Relaxed crystal structures

AgPb2InS4 (P2/m), relaxed in r2SCAN:
{"group": "P2/m", "cell": {"a": 6.946, "b": 4.059, "c": 6.88, "beta": 108.21}, "sites": [["In", "1a", 0, 0, 0], ["Ag", "1e", 0.5, 0.5, 0], ["Pb", "1f", 0, 0.5, 0.5], ["Pb", "1g", 0.5, 0, 0.5], ["S", "2m", 0.7554, 0, 0.2204], ["S", "2n", 0.2405, 0.5, 0.2213]]}

Tl2BiInS4 (P2/m), relaxed in r2SCAN:
{"group": "P2/m", "cell": {"a": 6.946, "b": 3.992, "c": 7.805, "beta": 107.11}, "sites": [["In", "1a", 0, 0, 0], ["Bi", "1e", 0.5, 0.5, 0], ["Tl", "1f", 0, 0.5, 0.5], ["Tl", "1g", 0.5, 0, 0.5], ["S", "2m", 0.7509, 0, 0.2046], ["S", "2n", 0.2179, 0.5, 0.1967]]}

Ag2BiInS4 (P2/m), relaxed in r2SCAN:
{"group": "P2/m", "cell": {"a": 6.775, "b": 3.91, "c": 6.743, "beta": 109}, "sites": [["In", "1a", 0, 0, 0], ["Bi", "1e", 0.5, 0.5, 0], ["Ag", "1f", 0, 0.5, 0.5], ["Ag", "1g", 0.5, 0, 0.5], ["S", "2m", 0.7628, 0, 0.2501], ["S", "2n", 0.2311, 0.5, 0.241]]}

Tl2BiInS4 (Imma), relaxed in r2SCAN:
{"group": "Imma", "cell": {"a": 8.52, "b": 8.139, "c": 11.775}, "sites": [["In", "4a", 0, 0, 0], ["Bi", "4c", 0.25, 0.25, 0.25], ["Tl", "4b", 0, 0, 0.5], ["Tl", "4d", 0.25, 0.25, 0.75], ["S", "8h", 0, 0.018, 0.2292], ["S", "8i", 0.2106, 0.25, 0.0087]]}

Na2BiInS4 (P2/c), relaxed in r2SCAN:
{"group": "P2/c", "cell": {"a": 6.946, "b": 7.913, "c": 6.903, "beta": 110.4}, "sites": [["In", "2e", 0, 0.8763, 0.25], ["Bi", "2f", 0.5, 0.621, 0.25], ["Na", "2f", 0.5, 0.124, 0.25], ["Na", "2e", 0, 0.3755, 0.25], ["S", "4g", 0.2544, 0.3691, 0.9936], ["S", "4g", 0.2214, 0.8807, 0.0253]]}

Li2BiInS4 (P2/c), relaxed in r2SCAN:
{"group": "P2/c", "cell": {"a": 6.703, "b": 7.696, "c": 6.698, "beta": 110.04}, "sites": [["In", "2e", 0, 0.8758, 0.25], ["Bi", "2f", 0.5, 0.6265, 0.25], ["Li", "2f", 0.5, 0.1257, 0.25], ["Li", "2e", 0, 0.3749, 0.25], ["S", "4g", 0.2446, 0.3656, 0.0023], ["S", "4g", 0.2337, 0.8835, 0.0139]]}

Li2BiInS4 (C2/c), relaxed in r2SCAN:
{"group": "C2/c", "cell": {"a": 7.69, "b": 15.496, "c": 6.707, "beta": 125.58}, "sites": [["Bi", "4e", 0, 0.0661, 0.25], ["In", "4e", 0, 0.3107, 0.25], ["Li", "4e", 0, 0.5501, 0.25], ["Li", "4e", 0, 0.8197, 0.25], ["S", "8f", 0.2627, 0.0697, 0.7626], ["S", "8f", 0.2465, 0.308, 0.7365]]}

Li2BiInS4 (C2/c), relaxed in r2SCAN:
{"group": "C2/c", "cell": {"a": 10.868, "b": 10.866, "c": 12.347, "beta": 116.07}, "sites": [["In", "8f", 0.8139, 0.8736, 0.1251], ["Bi", "8f", 0.8113, 0.376, 0.1249], ["Li", "8f", 0.0678, 0.1253, 0.1364], ["Li", "8f", 0.0568, 0.6243, 0.1133], ["S", "8f", 0.8163, 0.119, 0.1265], ["S", "8f", 0.7982, 0.6293, 0.1072], ["S", "8f", 0.0665, 0.8691, 0.1425], ["S", "8f", 0.5672, 0.8778, 0.1238]]}

Li2BiInS4 (C2/c), relaxed in r2SCAN:
{"group": "C2/c", "cell": {"a": 7.714, "b": 15.508, "c": 6.609, "beta": 124.62}, "sites": [["In", "4e", 0, 0.0626, 0.25], ["Bi", "4e", 0, 0.3117, 0.25], ["Li", "4e", 0, 0.5534, 0.25], ["Li", "4e", 0, 0.8279, 0.25], ["S", "8f", 0.2363, 0.0572, 0.7316], ["S", "8f", 0.261, 0.3174, 0.765]]}

Li2BiInS4 (C2/c), relaxed in r2SCAN:
{"group": "C2/c", "cell": {"a": 7.687, "b": 46.269, "c": 6.67, "beta": 124.82}, "sites": [["In", "4e", 0, 0.0207, 0.25], ["In", "4e", 0, 0.1874, 0.25], ["In", "4e", 0, 0.8542, 0.25], ["Bi", "4e", 0, 0.2707, 0.25], ["Bi", "4e", 0, 0.4378, 0.25], ["Bi", "4e", 0, 0.6042, 0.25], ["Li", "4e", 0, 0.1039, 0.25], ["Li", "4e", 0, 0.3545, 0.25], ["Li", "4e", 0, 0.5209, 0.25], ["Li", "4e", 0, 0.6847, 0.25], ["Li", "4e", 0, 0.776, 0.25], ["Li", "4e", 0, 0.9375, 0.25], ["S", "8f", 0.2337, 0.0194, 0.7201], ["S", "8f", 0.2355, 0.1855, 0.7267], ["S", "8f", 0.234, 0.853, 0.7231], ["S", "8f", 0.2576, 0.2727, 0.7623], ["S", "8f", 0.2552, 0.4392, 0.7586], ["S", "8f", 0.2562, 0.6055, 0.7586]]}

Li2InSbS4 (P2/c), relaxed in r2SCAN:
{"group": "P2/c", "cell": {"a": 6.62, "b": 7.596, "c": 6.65, "beta": 110.05}, "sites": [["In", "2e", 0, 0.8782, 0.25], ["Sb", "2f", 0.5, 0.6219, 0.25], ["Li", "2f", 0.5, 0.1252, 0.25], ["Li", "2e", 0, 0.3749, 0.25], ["S", "4g", 0.2508, 0.372, 0.0008], ["S", "4g", 0.2372, 0.8792, 0.0129]]}

Li2BiInS4 (P2/m), relaxed in r2SCAN:
{"group": "P2/m", "cell": {"a": 6.698, "b": 3.856, "c": 6.64, "beta": 109.5}, "sites": [["In", "1a", 0, 0, 0], ["Bi", "1e", 0.5, 0.5, 0], ["Li", "1f", 0, 0.5, 0.5], ["Li", "1g", 0.5, 0, 0.5], ["S", "2m", 0.7673, 0, 0.257], ["S", "2n", 0.234, 0.5, 0.2462]]}

Li2BiInS4 (Imma), relaxed in r2SCAN:
{"group": "Imma", "cell": {"a": 7.784, "b": 7.639, "c": 10.9}, "sites": [["In", "4a", 0, 0, 0], ["Bi", "4c", 0.25, 0.25, 0.25], ["Li", "4b", 0, 0, 0.5], ["Li", "4d", 0.25, 0.25, 0.75], ["S", "8h", 0, 0.9878, 0.2453], ["S", "8i", 0.2383, 0.25, 0.9942]]}
